Relaxed structures: Sr(111) on Nb2C(01−11) (anti-CdI2 structure)

The metal film is strained to fit the substrate, and the learned potential PET-MAD placed it. DFT then relaxed the substrate's upper half and the film's two nearest planes, with the rest of the film rigid.

The interface (32 C, 64 Nb and 36 Sr atoms), relaxed in r2SCAN+rVV10:
132
Lattice="12.5077 0 0 -6.2539 11.3227 0 0 0 31.7458" pbc="T T F"
Nb 1.563 1.067 5.521
Nb 4.69 1.067 5.521
Nb 7.817 1.067 5.521
Nb 10.944 1.067 5.521
C 0 2.538 5.5
C 3.127 2.538 5.5
C 6.254 2.538 5.5
C 9.38 2.538 5.5
Nb -3.127 6.728 5.521
Nb 0 6.728 5.521
Nb 3.126 6.728 5.521
Nb 6.253 6.728 5.521
C -1.564 8.199 5.5
C 1.563 8.199 5.5
C 4.69 8.199 5.5
C 7.817 8.199 5.5
Nb -1.563 4.019 5.826
Nb 1.564 4.019 5.826
Nb 4.691 4.019 5.826
Nb 7.818 4.019 5.826
Nb -3.127 9.68 5.826
Nb 0 9.68 5.826
Nb 3.127 9.68 5.826
Nb 6.254 9.68 5.826
Nb 0 2.35 7.8
Nb 3.127 2.35 7.8
Nb 6.254 2.35 7.8
Nb 9.381 2.35 7.8
Nb -1.563 8.012 7.8
Nb 1.564 8.012 7.8
Nb 4.691 8.012 7.8
Nb 7.818 8.012 7.8
C -1.563 3.886 7.972
C 1.563 3.886 7.972
C 4.69 3.886 7.972
C 7.817 3.886 7.972
C -3.127 9.547 7.972
C 0 9.547 7.972
C 3.127 9.547 7.972
C 6.254 9.547 7.972
Nb 0 5.413 8.168
Nb 3.127 5.413 8.168
Nb 6.254 5.413 8.168
Nb 9.381 5.413 8.168
Nb -4.69 11.075 8.168
Nb -1.564 11.075 8.168
Nb 1.563 11.075 8.168
Nb 4.69 11.075 8.168
Nb -1.56 3.679 10.138
Nb 1.561 3.679 10.139
Nb 4.687 3.669 10.158
Nb 7.822 3.669 10.158
Nb -3.125 9.341 10.174
Nb 0 9.346 10.181
Nb 3.124 9.341 10.174
Nb 6.254 9.33 10.175
C 0.002 5.232 10.309
C 3.123 5.219 10.333
C 6.256 5.206 10.346
C 9.388 5.22 10.332
C -4.687 10.868 10.362
C -1.56 10.877 10.379
C 1.563 10.876 10.379
C 4.69 10.868 10.362
Nb 0.003 1.066 10.48
Nb 3.129 1.071 10.513
Nb 6.257 1.081 10.535
Nb 9.385 1.071 10.512
Nb 4.694 6.733 10.511
Nb 7.821 6.734 10.511
Nb -1.559 6.76 10.492
Nb 1.567 6.759 10.493
Nb 0.003 5.109 12.398
Nb 3.09 5.08 12.452
Nb 6.258 5.053 12.484
Nb 9.425 5.081 12.451
Nb -4.692 10.747 12.515
Nb 4.699 10.746 12.514
Nb -1.563 10.778 12.55
Nb 1.571 10.777 12.549
Nb 1.539 2.447 12.717
Nb 10.965 2.447 12.714
C 0 0.926 12.813
C 3.107 0.951 12.813
C 6.255 0.971 12.816
C 9.402 0.95 12.814
Nb 4.665 2.443 12.822
Nb 7.841 2.443 12.82
C 4.678 6.522 12.803
C 7.833 6.523 12.804
C -1.551 6.591 12.83
C 1.553 6.59 12.828
Nb 6.252 8.011 12.805
Nb -3.142 8.055 12.815
Nb 3.139 8.053 12.812
Nb -0.001 8.091 12.853
Sr 0.018 5.209 15.394
Sr 4.276 5.332 15.42
Sr 8.257 5.328 15.419
Sr 2.237 1.372 15.513
Sr 10.304 1.374 15.512
Sr 6.265 1.367 15.568
Sr -2.034 9.032 15.734
Sr 2.07 9.039 15.733
Sr 6.277 9.141 15.739
Sr 0.015 2.738 19.09
Sr 4.181 2.776 19.134
Sr 8.356 2.773 19.134
Sr -2.058 6.502 19.144
Sr 2.086 6.505 19.142
Sr 6.269 6.547 19.143
Sr -4.141 10.335 19.222
Sr 0.016 10.333 19.228
Sr 4.175 10.335 19.221
Sr 0.016 0.346 22.698
Sr 4.185 0.346 22.698
Sr 8.355 0.346 22.698
Sr -2.069 4.12 22.698
Sr 2.101 4.12 22.698
Sr 6.27 4.12 22.698
Sr -4.153 7.895 22.698
Sr 0.016 7.895 22.698
Sr 4.185 7.895 22.698
Sr 2.101 1.604 26.2
Sr 6.27 1.604 26.2
Sr 10.439 1.604 26.2
Sr 0.016 5.379 26.2
Sr 4.185 5.379 26.2
Sr 8.354 5.379 26.2
Sr -2.069 9.153 26.2
Sr 2.101 9.153 26.2
Sr 6.27 9.153 26.2

The strained film alone (36 Sr atoms), relaxed in r2SCAN+rVV10:
36
Lattice="12.5077 0 0 -6.2539 11.3227 0 0 0 31.7458" pbc="T T F"
Sr 2.129 1.403 15.702
Sr 6.267 1.399 15.701
Sr 10.409 1.403 15.7
Sr 0.014 5.192 15.676
Sr 4.212 5.214 15.684
Sr 8.322 5.213 15.684
Sr -2.062 8.989 15.748
Sr 2.094 8.99 15.747
Sr 6.271 9.013 15.755
Sr 0.017 2.774 19.155
Sr 4.188 2.791 19.161
Sr 8.353 2.79 19.16
Sr -2.066 6.544 19.167
Sr 2.095 6.544 19.166
Sr 6.269 6.563 19.178
Sr -4.147 10.347 19.203
Sr 0.016 10.338 19.196
Sr 4.181 10.347 19.203
Sr 0.016 0.346 22.698
Sr 4.185 0.346 22.698
Sr 8.355 0.346 22.698
Sr -2.069 4.12 22.698
Sr 2.101 4.12 22.698
Sr 6.27 4.12 22.698
Sr -4.153 7.895 22.698
Sr 0.016 7.895 22.698
Sr 4.185 7.895 22.698
Sr 2.101 1.604 26.2
Sr 6.27 1.604 26.2
Sr 10.439 1.604 26.2
Sr 0.016 5.379 26.2
Sr 4.185 5.379 26.2
Sr 8.354 5.379 26.2
Sr -2.069 9.153 26.2
Sr 2.101 9.153 26.2
Sr 6.27 9.153 26.2

The substrate's slab alone (32 C and 64 Nb atoms), relaxed in r2SCAN+rVV10:
96
Lattice="12.5077 0 0 -6.2539 11.3227 0 0 0 31.7458" pbc="T T F"
Nb 1.563 1.067 5.521
Nb 4.69 1.067 5.521
Nb 7.817 1.067 5.521
Nb 10.944 1.067 5.521
C 0 2.538 5.5
C 3.127 2.538 5.5
C 6.254 2.538 5.5
C 9.38 2.538 5.5
Nb -3.127 6.728 5.521
Nb 0 6.728 5.521
Nb 3.126 6.728 5.521
Nb 6.253 6.728 5.521
C -1.564 8.199 5.5
C 1.563 8.199 5.5
C 4.69 8.199 5.5
C 7.817 8.199 5.5
Nb -1.563 4.019 5.826
Nb 1.564 4.019 5.826
Nb 4.691 4.019 5.826
Nb 7.818 4.019 5.826
Nb -3.127 9.68 5.826
Nb 0 9.68 5.826
Nb 3.127 9.68 5.826
Nb 6.254 9.68 5.826
Nb 0 2.35 7.8
Nb 3.127 2.35 7.8
Nb 6.254 2.35 7.8
Nb 9.381 2.35 7.8
Nb -1.563 8.012 7.8
Nb 1.564 8.012 7.8
Nb 4.691 8.012 7.8
Nb 7.818 8.012 7.8
C -1.563 3.886 7.972
C 1.563 3.886 7.972
C 4.69 3.886 7.972
C 7.817 3.886 7.972
C -3.127 9.547 7.972
C 0 9.547 7.972
C 3.127 9.547 7.972
C 6.254 9.547 7.972
Nb 0 5.413 8.168
Nb 3.127 5.413 8.168
Nb 6.254 5.413 8.168
Nb 9.381 5.413 8.168
Nb -4.69 11.075 8.168
Nb -1.564 11.075 8.168
Nb 1.563 11.075 8.168
Nb 4.69 11.075 8.168
Nb -1.563 3.654 10.154
Nb 1.563 3.654 10.154
Nb 4.69 3.654 10.154
Nb 7.817 3.654 10.154
Nb -3.127 9.315 10.154
Nb 0 9.315 10.154
Nb 3.127 9.315 10.154
Nb 6.254 9.315 10.154
C 0 5.181 10.35
C 3.127 5.181 10.35
C 6.254 5.181 10.35
C 9.381 5.181 10.35
C -4.69 10.843 10.35
C -1.564 10.843 10.35
C 1.563 10.843 10.35
C 4.69 10.843 10.35
Nb 0 1.056 10.523
Nb 3.127 1.056 10.523
Nb 6.254 1.056 10.523
Nb 9.381 1.056 10.523
Nb -1.563 6.717 10.523
Nb 1.564 6.717 10.523
Nb 4.691 6.717 10.523
Nb 7.818 6.717 10.523
Nb 0 5.051 12.498
Nb 3.127 5.051 12.498
Nb 6.254 5.051 12.498
Nb 9.381 5.051 12.498
Nb -4.69 10.712 12.498
Nb -1.563 10.712 12.498
Nb 1.564 10.712 12.498
Nb 4.691 10.712 12.498
C 0.001 0.87 12.825
C 3.128 0.87 12.825
C 6.255 0.87 12.825
C 9.382 0.87 12.825
Nb 1.566 2.341 12.804
Nb 4.693 2.341 12.804
Nb 7.82 2.341 12.804
Nb 10.947 2.341 12.804
C -1.562 6.531 12.825
C 1.565 6.531 12.825
C 4.692 6.531 12.825
C 7.819 6.531 12.825
Nb -3.125 8.003 12.804
Nb 0.002 8.003 12.804
Nb 3.129 8.003 12.804
Nb 6.256 8.003 12.804

The strained film alone (36 Sr atoms), relaxed in r2SCAN+rVV10:
36
Lattice="12.5077 0 0 -6.2539 11.3227 0 0 0 31.7458" pbc="T T F"
Sr 2.177 0.781 15.132
Sr 6.346 0.781 15.132
Sr 10.515 0.781 15.132
Sr 0.092 4.555 15.132
Sr 4.261 4.555 15.132
Sr 8.431 4.555 15.132
Sr -1.993 8.329 15.132
Sr 2.177 8.329 15.132
Sr 6.346 8.329 15.132
Sr 0.091 2.101 18.593
Sr 4.26 2.101 18.593
Sr 8.429 2.101 18.593
Sr -1.994 5.875 18.593
Sr 2.175 5.875 18.593
Sr 6.345 5.875 18.593
Sr -4.078 9.649 18.593
Sr 0.091 9.649 18.593
Sr 4.26 9.649 18.593
Sr 2.17 3.557 22.121
Sr 6.339 3.557 22.121
Sr 10.508 3.557 22.121
Sr 0.085 7.331 22.121
Sr 4.254 7.331 22.121
Sr 8.423 7.331 22.121
Sr -2 11.106 22.121
Sr 2.17 11.106 22.121
Sr 6.339 11.106 22.121
Sr 2.17 1.041 25.623
Sr 6.339 1.041 25.623
Sr 10.508 1.041 25.623
Sr 0.085 4.815 25.623
Sr 4.254 4.815 25.623
Sr 8.423 4.815 25.623
Sr -2 8.59 25.623
Sr 2.17 8.59 25.623
Sr 6.339 8.59 25.623
